Relaxed structures: P-3m1 BaMg2Bi2(10-11) on Amm2 BaTiO3(010)

2 cells of BaMg2Bi2(10-11) on 4 of BaTiO3(010), with [11-2-3] along [20-1]; the film is strained by +4.1% and −3.6% in the plane and +0.2% along its normal. The learned potential PET-MAD placed the film on the substrate, for up to three pairs of terminations. DFT then relaxed up to 6 Å on each side of the interface, with the rest of the substrate held and the rest of the film rigid, and the same atoms of each slab alone.

The interface (40 Ba, 24 Bi, 24 Mg, 84 O and 28 Ti atoms), relaxed in r2SCAN+rVV10:
200
Lattice="7.9432 5.6833 0 -7.9432 5.6833 0 0 0 56" pbc="T T F"
O -5.96 7.101 7.265
O -1.988 7.101 7.265
O 1.984 7.101 7.265
O 5.955 7.101 7.265
Ba 0.003 0.006 8.325
Ba -3.968 5.689 8.325
Ba 0.003 5.689 8.325
Ba 3.975 5.689 8.325
O -3.977 3.015 8.422
O -0.005 3.015 8.422
O 3.967 3.015 8.422
O -0.005 8.698 8.422
Ti -1.976 2.628 8.508
Ti 1.995 2.628 8.508
Ti -1.976 8.311 8.508
Ti 1.995 8.311 8.508
O -5.961 4.432 9.809
O -1.989 4.432 9.809
O 1.982 4.432 9.809
O 5.954 4.432 9.809
O -1.985 1.513 9.928
O 1.986 1.513 9.928
O -1.985 7.196 9.928
O 1.986 7.196 9.928
O -0.003 0.065 11.258
Ba -3.969 2.854 11.308
Ba 0.003 2.854 11.308
Ba 3.975 2.854 11.308
Ti -5.951 5.599 11.254
Ti -1.98 5.599 11.254
Ti 1.992 5.599 11.254
Ti 5.964 5.599 11.254
O -3.975 5.748 11.258
O -0.003 5.748 11.258
O 3.968 5.748 11.258
Ba 0.003 8.537 11.308
O -1.986 1.513 12.718
O 1.986 1.513 12.718
O -5.957 4.355 12.671
O -1.986 4.354 12.671
O 1.986 4.354 12.671
O 5.957 4.354 12.671
O -1.986 7.196 12.718
O 1.986 7.196 12.718
Ba 0 0.008 14.112
Ti -1.986 2.783 14.112
Ti 1.986 2.783 14.112
O -3.972 2.919 14.112
O 0 2.919 14.112
O 3.972 2.919 14.112
Ba -3.972 5.691 14.112
Ba 0 5.691 14.112
Ba 3.972 5.691 14.112
Ti -1.986 8.466 14.112
Ti 1.986 8.466 14.112
O 0 8.603 14.112
O -1.986 1.513 15.506
O 1.986 1.513 15.506
O -1.986 7.196 15.506
O 1.986 7.196 15.506
O -5.957 4.355 15.552
O -1.986 4.354 15.552
O 1.986 4.354 15.552
O 5.957 4.354 15.552
O 0 0.078 16.946
Ba -3.972 2.849 16.946
Ba 0 2.849 16.946
Ba 3.972 2.849 16.946
Ti -5.957 5.625 16.946
Ti -1.986 5.625 16.946
Ti 1.986 5.625 16.946
Ti 5.957 5.625 16.946
O -3.972 5.761 16.946
O 0 5.761 16.946
O 3.972 5.761 16.946
Ba 0 8.532 16.946
O -5.957 4.355 18.34
O -1.986 4.354 18.34
O 1.986 4.354 18.34
O 5.957 4.354 18.34
O -1.986 1.513 18.386
O 1.986 1.513 18.386
O -1.986 7.196 18.386
O 1.986 7.196 18.386
Ba 0 0.008 19.78
Ti -1.986 2.783 19.78
Ti 1.986 2.783 19.78
O -3.972 2.919 19.78
O 0 2.919 19.78
O 3.972 2.919 19.78
Ba -3.972 5.691 19.78
Ba 0 5.691 19.78
Ba 3.972 5.691 19.78
Ti -1.986 8.466 19.78
Ti 1.986 8.466 19.78
O 0 8.603 19.78
O 1.998 1.513 21.148
O -1.982 1.508 21.211
O -1.985 4.361 21.21
O -1.974 7.181 21.205
O 1.985 7.193 21.172
O -5.938 4.339 21.252
O 5.968 4.344 21.268
O 1.991 4.35 21.283
Ti -2.039 5.683 22.54
O 0.048 0.064 22.637
Ba -0.021 2.864 22.572
Ba 3.955 2.894 22.554
Ti -5.977 5.616 22.633
Ti 5.916 5.681 22.643
O -3.918 5.785 22.612
O 0.005 5.754 22.616
Ba 3.946 8.539 22.602
Ba 0.016 8.56 22.624
Ti 1.883 5.643 22.67
O 4.02 5.747 22.677
O 1.987 1.563 23.913
O -1.999 4.303 23.955
O 1.984 7.211 23.98
O -1.949 1.41 24.15
O 6.011 4.375 24.11
O -5.872 4.479 24.097
O 1.962 4.471 24.15
O -1.947 7.081 24.102
Ti 1.941 2.722 25.284
O 3.95 2.996 25.313
Ti -2.004 3.062 25.292
Ti -2.069 8.453 25.281
Ba 0.026 0.042 25.43
O -3.957 2.859 25.375
O 0.026 2.965 25.367
Ba 4.001 5.724 25.448
Ti 1.999 8.31 25.456
O 0.142 8.714 25.456
Ba -3.968 5.749 25.689
Ba -0.109 5.772 25.864
O 1.936 1.484 26.596
O -2.066 4.223 26.68
O 2.067 7.007 26.695
O -1.926 7.747 26.87
Mg 1.578 1.221 28.47
Mg -2.412 3.81 28.525
Bi -1.42 1.14 28.822
Bi -5.363 4.261 28.899
Ba -1.121 9.008 28.983
Ba 2.753 6.554 29.218
Bi 3.283 3.208 29.551
Bi -0.693 5.772 29.695
Mg -3.611 6.23 30.38
Mg 0.43 3.293 30.459
Mg 6.193 6.608 31.818
Mg 2.214 9.533 31.844
Bi 3.315 6.946 32.74
Bi -0.657 9.75 32.714
Ba 3.68 3.503 33.028
Ba -0.314 6.335 33.066
Bi 0.022 2.882 33.294
Bi -3.95 5.723 33.294
Mg -2.885 3.147 34.126
Mg -6.856 5.989 34.126
Mg 3.017 6.564 35.692
Mg -0.954 9.405 35.692
Bi 4.081 3.988 36.524
Bi 0.11 6.829 36.524
Ba 0.441 3.411 36.787
Ba -3.53 6.252 36.787
Bi -3.195 2.835 37.051
Bi -7.166 5.676 37.051
Mg 5.814 5.942 37.884
Mg 1.842 8.783 37.884
Mg 3.772 3.675 39.45
Mg -0.199 6.517 39.45
Bi 0.865 3.941 40.282
Bi -3.107 6.782 40.282
Ba -2.775 3.363 40.545
Ba -6.747 6.205 40.545
Bi 5.503 5.629 40.809
Bi 1.532 8.471 40.809
Mg 2.597 5.895 41.642
Mg -1.375 8.736 41.642
Mg 0.555 3.628 43.208
Mg -3.416 6.47 43.208
Bi -2.352 3.893 44.04
Bi -6.324 6.735 44.04
Ba 5.923 6.158 44.303
Ba 1.951 9 44.303
Bi 2.295 5.549 44.597
Bi -1.676 8.39 44.597
Mg 3.353 2.963 45.466
Mg -0.619 5.804 45.466
Mg -2.683 3.44 46.931
Mg -6.654 6.282 46.931
Bi 6.358 6.611 47.835
Bi 2.386 9.453 47.835
Ba 2.731 6.08 48.087
Ba -1.24 8.921 48.087
Bi 3.031 2.664 48.404
Bi -0.941 5.506 48.404
Mg 0.157 2.938 48.685
Mg -3.814 5.779 48.685

The strained slab of P-3m1 BaMg2Bi2(10-11) alone (12 Ba, 24 Bi and 24 Mg atoms), relaxed in r2SCAN+rVV10:
60
Lattice="7.9432 5.6833 0 -7.9432 5.6833 0 0 0 33.6" pbc="T T F"
Mg -2.484 3.792 6.793
Mg -6.456 6.633 6.793
Bi -1.396 1.221 7.062
Bi -5.367 4.062 7.062
Ba 2.892 6.35 7.417
Ba -1.08 9.191 7.417
Bi 3.245 2.983 7.614
Bi -0.726 5.825 7.615
Mg 0.365 3.299 8.553
Mg -3.607 6.141 8.553
Mg 6.238 6.603 10.023
Mg 2.266 9.444 10.022
Bi 3.329 6.863 10.877
Bi -0.642 9.705 10.877
Ba 3.65 3.431 11.164
Ba -0.323 6.272 11.164
Bi 0.042 2.842 11.438
Bi -3.929 5.683 11.438
Mg -2.864 3.107 12.271
Mg -6.836 5.949 12.271
Mg 3.038 6.524 13.837
Mg -0.934 9.366 13.837
Bi 4.102 3.948 14.669
Bi 0.13 6.789 14.669
Ba 0.462 3.371 14.932
Ba -3.51 6.212 14.932
Bi -3.174 2.795 15.196
Bi -7.146 5.636 15.196
Mg 5.834 5.902 16.029
Mg 1.862 8.743 16.029
Mg 3.792 3.635 17.595
Mg -0.179 6.477 17.595
Bi 0.885 3.901 18.427
Bi -3.087 6.742 18.427
Ba -2.755 3.323 18.69
Ba -6.727 6.165 18.69
Bi 5.524 5.589 18.954
Bi 1.552 8.431 18.954
Mg 2.617 5.855 19.787
Mg -1.354 8.696 19.787
Mg 0.576 3.588 21.353
Mg -3.396 6.43 21.353
Bi -2.332 3.853 22.185
Bi -6.303 6.695 22.185
Ba 5.943 6.118 22.448
Ba 1.971 8.96 22.448
Bi 2.316 5.509 22.742
Bi -1.656 8.35 22.742
Mg 3.373 2.923 23.611
Mg -0.598 5.764 23.611
Mg -2.662 3.4 25.075
Mg -6.634 6.242 25.075
Bi 6.378 6.571 25.98
Bi 2.407 9.413 25.98
Ba 2.752 6.04 26.232
Ba -1.22 8.881 26.232
Bi 3.051 2.624 26.549
Bi -0.921 5.466 26.549
Mg 0.178 2.898 26.83
Mg -3.794 5.74 26.83
